Relaxed surfaces of InAg3I6 (C2)

Miller indices refer to the conventional cell with roughly a = 14.0 Å, b = 6.3 Å, c = 8.9 Å, beta = 108.4°. A slab's termination, or an adsorbate's site, needn't be the most stable one. Unless it was free, the lattice is the bulk crystal's, which may come from another functional.

A (11-1) slab (9 Ag, 18 I and 3 In atoms), relaxed in r2SCAN+rVV10 with the first 10 atoms held:
30
Lattice="7.7299 0 0 2.538 9.5812 0 0 0 28.7782" pbc="T T F"
I 3.81 1.087 12.231
Ag 7.574 8.126 12.352
I 7.837 3 13.22
In 5.222 2.688 13.927
I 3.778 5.06 14.016
I 7.919 6.843 14.768
I 3.943 9.313 15.322
Ag 5.301 6.946 15.716
Ag 9.141 8.78 16.353
I 5.309 1.769 16.548
I 9.012 7.918 7.256
I 2.694 0.339 8.087
In 0.12 0.174 8.763
I 6.255 2.391 8.828
I 2.618 4.083 9.611
Ag 8.983 6.519 9.727
I 6.215 6.558 10.439
Ag 7.67 4.099 10.617
Ag 3.545 6.017 11.363
I 2.612 8.748 11.46
I 1.306 3.666 17.063
Ag 2.551 1.172 17.514
I 5.243 5.567 18.149
In 2.629 5.253 18.864
Ag 0.151 0.344 19.012
I 8.806 7.561 18.981
I 5.279 9.201 19.809
Ag 4.015 2.015 20.136
I 6.687 2.38 20.362
I 2.607 4.169 21.361

A (11-1) slab (9 Ag, 18 I and 3 In atoms), relaxed in r2SCAN+rVV10 with the first 15 atoms held:
30
Lattice="7.7299 0 0 2.538 9.5812 0 0 0 31.2717" pbc="T T F"
I 7.919 6.843 12.231
I 3.943 9.313 12.785
Ag 5.301 6.946 13.179
Ag 9.141 8.78 13.816
I 5.309 1.769 14.011
I 1.292 3.786 14.724
Ag 2.518 1.244 14.845
I 5.318 5.698 15.714
In 2.704 5.386 16.42
I 8.99 7.759 16.509
I 5.401 9.542 17.261
I 6.617 2.431 17.815
Ag 0.244 0.063 18.21
Ag 4.085 1.898 18.846
I 2.791 4.468 19.041
I 1.859 4.265 6.951
I 5.668 6.973 8.273
Ag 7.615 5.103 8.613
Ag 3.52 5.305 8.749
I 3.836 1.288 9.567
I 7.775 3.059 10.626
Ag 6.072 8.302 10.718
In 5.203 2.741 11.409
I 3.67 5.045 11.609
Ag 7.716 4.585 19.076
I 6.265 6.682 19.971
I 2.651 8.469 20.766
I 4.012 1.183 21.583
In 7.786 8.299 21.681
I 7.745 7.239 24.127

A (111) slab (9 Ag, 18 I and 3 In atoms), relaxed in r2SCAN+rVV10 with the first 13 atoms held:
30
Lattice="7.7299 0 0 -0.1555 10.8964 0 0 0 27.6056" pbc="T T F"
I 6.296 0.843 11.554
I 1.25 4.879 11.559
I 3.654 8.254 11.623
I 2.708 0.834 13.489
Ag 2.362 3.557 13.746
In 5.066 7.302 13.752
I -0.049 8.074 13.769
I 5.154 4.529 13.911
Ag -0.067 10.893 13.948
Ag 3.93 0.113 15.886
I 6.461 1.27 15.982
I 1.136 4.645 16.047
I 3.622 8.131 15.977
I 6.206 0.639 7.118
I 5.054 4.279 8.975
I 2.54 0.611 9.21
In 7.447 10.793 9.267
I 0.029 8.048 9.438
Ag 5.432 6.687 10.171
Ag 2.911 3.094 10.347
Ag 6.388 3.798 11.375
Ag 0.695 10.589 16.836
I 0.033 8.147 17.93
I 5.235 4.617 18.132
In 2.625 3.787 18.175
I 2.804 1.006 18.415
Ag 5.027 7.408 18.56
Ag 2.128 7.353 19.56
I 1.394 4.724 20.425
I 4.079 8.843 20.657

A (100) slab (6 Ag, 12 I and 2 In atoms), relaxed in r2SCAN+rVV10 with the first 10 atoms held:
20
Lattice="6.2395 0 0 0 8.9344 0 0 0 27.7937" pbc="T T F"
I 4.775 4.412 11.511
Ag 2.984 2.154 11.632
In 3.094 6.621 11.632
I 4.775 8.831 11.753
I 1.361 1.92 13.883
I 1.605 6.766 13.91
Ag 0.108 4.372 14.019
Ag 3.228 2.249 15.927
I 4.724 8.79 16.036
I 4.481 4.701 16.063
I 4.808 8.222 6.812
Ag 3.015 0.485 8.372
Ag 5.977 0.17 9.105
I 1.399 2.419 9.315
I 1.582 6.661 9.379
Ag 0.838 4.126 16.893
I 1.736 6.573 18.145
In 6.211 8.685 18.345
I 1.693 2.005 18.486
I 4.772 8.705 20.591

A (201) slab (18 Ag, 36 I and 6 In atoms), relaxed in r2SCAN+rVV10 with the first 22 atoms held:
60
Lattice="12.479 0 0 -3.1197 13.0835 0 0 0 28.0918" pbc="T T F"
Ag 2.984 9.243 11.764
Ag 9.223 9.243 11.764
I 1.605 4.114 12.161
I 7.844 4.114 12.161
Ag 0.108 12.37 12.683
Ag 6.347 12.37 12.683
I -1.465 7.364 13.021
I 4.775 7.364 13.021
I 1.361 10.192 13.819
I 7.601 10.192 13.819
In 3.094 5.403 14.046
In 9.334 5.403 14.046
I 1.361 0.613 14.273
I 7.601 0.613 14.273
I 4.775 3.442 15.071
I 11.014 3.442 15.071
Ag 3.228 11.519 15.408
Ag 9.467 11.519 15.408
I 1.605 6.691 15.931
I 7.844 6.691 15.931
Ag 2.984 1.562 16.328
Ag 9.223 1.562 16.328
I 7.798 11.938 7.477
I 1.588 12.139 7.608
I 1.618 1.946 8.516
I 8.035 2.073 8.599
I 10.74 5.537 8.641
I 4.751 4.551 8.84
In 9.377 12.947 9.359
In 6.28 0.204 9.456
Ag 2.887 6.276 9.53
Ag -0.522 3.357 9.622
I 7.506 8.466 9.638
I 1.314 8.399 9.662
Ag 8.513 5.984 10.234
Ag 5.682 6.53 10.456
I -1.44 11.059 10.539
I 4.715 11.198 10.57
Ag 0.11 6.063 10.738
I 11.115 1.23 11.391
I 4.743 1.312 11.476
I 4.749 9.499 16.624
I -1.374 9.566 16.695
Ag 0.085 4.763 17.346
I 7.835 12.689 17.525
I 1.679 12.826 17.552
Ag 5.702 4.203 17.661
Ag 8.51 4.859 17.887
I 1.233 2.38 18.381
I 7.585 2.347 18.505
Ag 2.871 4.453 18.523
Ag -0.507 7.459 18.475
In 6.286 10.595 18.65
In 0.007 10.944 18.719
I 4.714 6.201 19.223
I 10.75 5.291 19.472
I 8.03 8.708 19.492
I 1.62 8.88 19.585
I 4.727 11.732 20.512
I -1.583 11.967 20.586

A (310) slab (9 Ag, 18 I and 3 In atoms), relaxed in r2SCAN+rVV10 with the first 16 atoms held:
30
Lattice="8.9344 0 0 2.3133 11.5006 0 0 0 25.4471" pbc="T T F"
I 4.233 4.955 10.706
I 7.014 8.761 10.745
I 2.209 1.417 10.798
I 9.079 5.169 10.826
I 2.169 8.943 10.909
I 6.725 1.277 10.995
Ag 4.467 4.967 13.482
In 8.934 5.057 13.546
Ag 6.686 9.092 13.493
Ag 2.249 1.239 13.754
I 4.233 10.033 14.332
I 4.701 2.338 14.371
I 2.209 6.495 14.424
I 8.79 2.521 14.535
I 9.079 10.247 14.452
I 6.725 6.355 14.621
I 8.87 0.162 7.22
In 2.338 11.452 9.872
Ag 6.664 4.038 11.352
Ag 4.621 7.638 11.584
Ag 6.621 11.353 11.85
Ag 3.043 2.396 16.53
Ag 4.204 9.916 17.236
In 8.839 10.159 17.216
Ag 2.297 6.142 17.53
I 4.722 7.308 17.839
I 4.25 0.023 18.037
I 8.709 0.084 18.067
I 8.809 7.605 18.12
I 1.529 3.633 18.325

A (001) slab (12 Ag, 24 I and 4 In atoms), relaxed in r2SCAN+rVV10 with the first 20 atoms held:
40
Lattice="7.7299 0 0 -2.6935 11.4175 0 0 0 31.2859" pbc="T T F"
I 6.328 2.274 12.128
I 1.116 7.983 12.128
In 0.01 0.023 12.737
In 2.528 5.732 12.737
I 2.625 0.498 13.346
I 5.143 6.207 13.346
I 1.084 4.532 14.785
I 3.603 10.241 14.785
Ag 2.607 2.142 15.643
Ag 5.125 7.851 15.643
I 5.226 3.027 16.001
I 0.014 8.735 16.001
Ag 6.448 0.714 16.958
Ag 1.236 6.423 16.958
I 1.25 1.371 17.916
I 3.768 7.079 17.916
Ag 4.88 4.549 18.274
Ag -0.331 10.258 18.274
I -0.058 5.036 19.131
I 2.46 10.745 19.131
I 7.202 2.067 7.211
I 2.876 7.954 7.31
Ag 1.307 0.909 8.773
Ag 3.726 6.162 9.129
Ag 6.134 0.595 9.315
I -1.198 5.917 9.297
Ag 1.051 7.699 9.29
I 0.834 11.026 9.43
Ag -0.193 3.324 9.736
I 2.636 3.952 10.569
I 4.801 9.755 10.58
I 3.664 3.415 20.522
I -1.626 9.01 20.562
In 5.273 1.323 21.207
In -0.314 6.635 21.367
Ag 0.991 9.611 21.505
I 0.114 1.649 21.843
I 2.313 7.185 22.027
I 3.905 0.237 23.362
I 6.019 5.614 23.395

A (20-1) slab (12 Ag, 24 I and 4 In atoms), relaxed in r2SCAN+rVV10 with the first 14 atoms held:
40
Lattice="9.9116 0 0 -3.9279 11.8447 0 0 0 27.0942" pbc="T T F"
Ag -1.779 5.87 11.709
Ag -3.743 11.792 11.709
In 5.96 2.003 11.792
In 3.996 7.926 11.792
Ag 1.908 3.806 11.875
Ag -0.056 9.728 11.875
I 7.884 0.871 13.447
I 5.92 6.793 13.447
I 4.052 2.94 13.499
I 0.162 5.193 13.547
I 2.088 8.862 13.499
I -1.802 11.115 13.547
Ag -1.002 3.098 14.966
Ag -2.966 9.02 14.966
I 4.159 3.685 7.127
Ag 3.25 2.148 9.066
I -1.153 8.017 9.945
I 0.686 2.122 10.048
I 3.413 5.847 10.013
I 4.948 0.032 10.148
I 6.966 3.888 10.11
I 4.926 9.856 10.093
Ag 0.84 6.334 10.748
I 3.029 5.721 16.434
I -0.731 7.944 16.435
I 4.776 10.035 16.386
I 4.945 0 16.503
I 1.084 1.887 16.536
I 6.714 3.943 16.465
Ag -1.19 5.388 17.547
Ag 3.172 8.191 17.625
Ag 9.253 0.199 18.225
Ag 6.579 1.667 18.165
In 2.174 3.811 18.249
In -0.076 10.032 18.235
I -2.224 10.754 19.693
I 4.129 2.788 19.79
I 0.228 4.909 19.845
I 1.864 9.018 19.904
I 7.993 1.137 20.424
